Relaxed structures: Fm-3m BaF2(110) on F-43m AlSb(110)

1 cell of BaF2(110) on 1 of AlSb(110), with [1-10] along [1-10]; the film is strained by +0.2% and +0.2% in the plane and −0.1% along its normal. The learned potential PET-MAD placed the film on the substrate, for up to three pairs of terminations. DFT then relaxed up to 6 Å on each side of the interface, with the rest of the substrate held and the rest of the film rigid, and the same atoms of each slab alone.

The interface (11 Al, 9 Ba, 18 F and 11 Sb atoms), relaxed in r2SCAN+rVV10:
49
Lattice="4.3594 0 0 0 6.1652 0 0 0 56" pbc="T T F"
Sb 2.175 1.735 7.02
Al 4.353 0.486 7.83
Al 2.182 3.056 9.348
Sb 0.002 4.606 9.486
Al 4.359 0.02 11.646
Sb 2.181 1.57 11.601
Al 2.18 3.083 13.803
Sb 0 4.624 13.803
Al 0 0 15.983
Sb 2.18 1.541 15.983
Al 2.18 3.083 18.162
Sb 0 4.624 18.162
Al 0 0 20.342
Sb 2.18 1.541 20.342
Al 2.18 3.083 22.522
Sb 0 4.624 22.522
Sb 2.18 1.54 24.701
Al 4.359 6.161 24.7
Al 2.179 3.053 26.905
Sb 4.359 4.602 26.872
Al 4.358 0.207 28.861
Sb 2.178 1.652 29.17
F 4.358 5.468 30.393
Ba 2.177 4.28 31.465
F 4.357 3.349 32.199
F 2.177 5.883 33.536
Ba 4.356 1.301 33.673
F 2.177 2.716 33.776
F 4.357 2.802 35.848
Ba 2.176 4.347 35.819
F 4.356 5.893 35.817
Ba 4.356 1.267 38.015
F 2.177 2.808 38.015
F 2.177 5.891 38.015
F 4.356 2.808 40.189
Ba 2.177 4.349 40.189
F 4.356 5.891 40.189
Ba 4.356 1.267 42.364
F 2.177 2.808 42.364
F 2.177 5.891 42.364
Ba 2.175 4.349 44.527
F 4.357 2.803 44.559
F 4.356 5.895 44.559
F 2.175 2.818 46.719
F 2.177 5.882 46.718
Ba 4.354 1.267 46.798
Ba 2.176 4.349 48.772
F 4.356 5.771 48.849
F 4.358 2.925 48.859

The strained slab of Fm-3m BaF2(110) alone (9 Ba and 18 F atoms), relaxed in r2SCAN+rVV10:
27
Lattice="4.3594 0 0 0 6.1652 0 0 0 30.72" pbc="T T F"
F 4.353 2.916 6.709
F 4.353 5.788 6.711
Ba 2.172 4.353 6.778
Ba 4.353 1.271 8.762
F 2.174 2.823 8.834
F 2.174 5.885 8.834
F 4.355 2.808 10.997
Ba 2.175 4.354 11.027
F 4.354 5.897 10.997
Ba 4.356 1.272 13.187
F 2.176 2.813 13.187
F 2.176 5.896 13.187
F 4.356 2.813 15.361
Ba 2.176 4.355 15.361
F 4.356 5.896 15.361
Ba 4.356 1.272 17.536
F 2.176 2.813 17.536
F 2.176 5.896 17.536
F 4.356 2.809 19.731
Ba 2.174 4.355 19.699
F 4.355 5.901 19.731
F 2.174 2.823 21.891
F 2.176 5.888 21.89
Ba 4.353 1.273 21.971
Ba 2.175 4.354 23.944
F 4.357 2.93 24.032
F 4.355 5.777 24.021
